Relaxed surfaces of SrMg2Se3 (P-3m1)

Miller indices refer to the conventional cell with roughly a = 4.0 Å, c = 9.9 Å. A slab's termination, or an adsorbate's site, needn't be the most stable one. Unless it was free, the lattice is the bulk crystal's, which may come from another functional.

A (10-12) slab (10 Mg, 15 Se and 5 Sr atoms), relaxed in r2SCAN+rVV10:
30
Lattice="4.0396 0 0 0 12.1599 0 0 0 27.1781" pbc="T T F"
Se 2.02 5.83 7.592
Sr 0 8.184 7.692
Se 2.02 2.002 7.947
Se 2.02 10.446 7.887
Mg 0 3.962 8.029
Mg 0 0.103 8.197
Se 0 3.869 10.634
Mg 2.02 1.961 10.675
Sr 2.02 6.152 10.657
Mg 2.02 10.267 10.699
Se 0 0.021 10.828
Se 0 8.406 10.763
Se 2.02 1.828 13.476
Sr 0 4.108 13.589
Mg 0 8.278 13.579
Se 2.02 10.188 13.589
Mg 0 12.098 13.599
Se 2.02 6.387 13.702
Se 0 8.195 16.35
Se 0 11.97 16.415
Sr 2.02 2.064 16.521
Se 0 4.346 16.544
Mg 2.02 6.255 16.503
Mg 2.02 10.109 16.479
Mg 0 8.113 18.981
Mg 0 4.254 19.15
Se 2.02 6.214 19.231
Se 2.02 9.93 19.291
Sr 0 0.032 19.486
Se 2.02 2.386 19.586

A (10-13) slab (20 Mg, 30 Se and 10 Sr atoms), relaxed in r2SCAN+rVV10:
60
Lattice="8.0792 0 0 2.0198 14.4588 0 0 0 27.4316" pbc="T T F"
Se 8.08 3.786 7.519
Se 4.04 7.072 8.045
Mg 1.737 5.548 8.207
Mg 6.343 5.546 8.208
Se 8.078 7.523 8.209
Sr 2.06 9.606 8.747
Sr 6.019 9.609 8.741
Se 4.038 11.749 9.392
Se 8.08 11.715 9.392
Mg 8.084 2.787 9.949
Mg 2.005 13.429 10.092
Mg 6.073 13.436 10.083
Se 2.03 0.841 10.206
Se 6.05 0.844 10.204
Mg 4.036 2.601 10.714
Se 2.058 4.604 10.663
Se 6.021 4.602 10.662
Sr 4.039 6.866 11.161
Sr 8.08 6.9 11.213
Se 2.032 9.083 11.743
Se 6.047 9.081 11.74
Mg 4.052 10.941 12.068
Mg 8.066 10.926 12.059
Se 2.019 12.777 12.639
Se 6.061 12.805 12.646
Mg 1.959 0.273 12.885
Mg 6.121 0.275 12.885
Se 4.04 2.086 13.268
Se 8.079 2.108 13.255
Sr 2.02 4.301 13.716
Sr 6.059 4.301 13.716
Se 4.04 6.495 14.177
Se 8.079 6.517 14.164
Mg 2.081 8.33 14.547
Mg 5.998 8.327 14.546
Se 4.041 10.285 14.793
Se 8.078 10.256 14.785
Mg 2.007 12.12 15.364
Mg 6.072 12.135 15.372
Se 4.027 13.978 15.688
Se 8.091 13.981 15.692
Sr 4.039 1.703 16.219
Sr 8.08 1.737 16.271
Mg 8.083 6.001 16.718
Se 1.982 3.998 16.769
Se 6.098 4 16.769
Se 2.009 7.761 17.226
Se 6.069 7.759 17.227
Mg 4.055 9.632 17.339
Mg 8.065 9.625 17.348
Mg 4.035 5.815 17.483
Se 2.021 11.312 18.039
Se 6.059 11.346 18.039
Sr 4 13.455 18.685
Sr 8.12 13.453 18.69
Se 4.04 1.08 19.223
Mg 2.303 3.055 19.225
Mg 5.776 3.057 19.223
Se 8.079 1.531 19.386
Se 4.038 4.817 19.913

A (10-11) slab (20 Mg, 30 Se and 10 Sr atoms), relaxed in r2SCAN+rVV10:
60
Lattice="8.0792 0 0 2.0198 10.5426 0 0 0 31.9009" pbc="T T F"
Se 8.081 4.363 7.814
Se 4.045 1.271 8.623
Mg 1.729 2.7 8.676
Mg 6.343 2.713 8.682
Se 8.062 0.827 8.948
Sr 8.023 9.303 9.165
Sr 4.117 9.38 9.174
Se 6.01 7.138 9.746
Se 2.09 7.185 9.711
Mg 8.115 5.425 10.195
Mg 4.019 5.534 10.681
Se 2.086 3.558 11.109
Se 5.986 3.555 11.118
Mg 4.043 1.698 11.508
Mg 8.068 1.606 11.639
Se 4.076 10.433 12.09
Se 8.039 10.42 12.082
Sr 2.015 8.239 12.564
Sr 6.064 8.202 12.609
Se 8.092 5.984 13.048
Se 4.027 6.032 13.229
Mg 2.004 4.205 13.781
Mg 6.076 4.213 13.766
Se 8.081 2.348 14.291
Se 4.036 2.357 14.329
Mg 2.042 0.528 14.839
Mg 6.037 0.535 14.882
Se 2.024 9.298 15.439
Se 6.056 9.278 15.471
Sr 8.093 7.027 15.874
Sr 4.026 7.093 16.027
Se 6.063 4.842 16.43
Se 2.016 4.821 16.462
Mg 4.062 3.042 17.019
Mg 8.057 3.05 17.062
Se 2.018 1.23 17.61
Se 6.063 1.221 17.572
Mg 2.035 9.915 18.12
Mg 6.043 9.907 18.135
Se 8.092 8.087 18.671
Se 4.027 8.136 18.853
Sr 2.025 5.881 19.337
Sr 6.055 5.918 19.292
Se 4.079 3.7 19.819
Se 8.043 3.687 19.811
Mg 2.031 1.971 20.262
Mg 6.056 1.879 20.393
Se 4.113 0.022 20.783
Se 8.013 0.02 20.792
Mg 8.1 8.585 21.22
Mg 4.003 8.695 21.706
Se 1.95 6.935 22.19
Se 6.109 6.982 22.155
Sr 8.002 4.74 22.727
Sr 4.095 4.817 22.736
Se 2.037 2.75 22.953
Mg 0.291 0.878 23.225
Mg 3.756 0.864 23.219
Se 6.054 2.306 23.278
Se 4.038 9.757 24.087
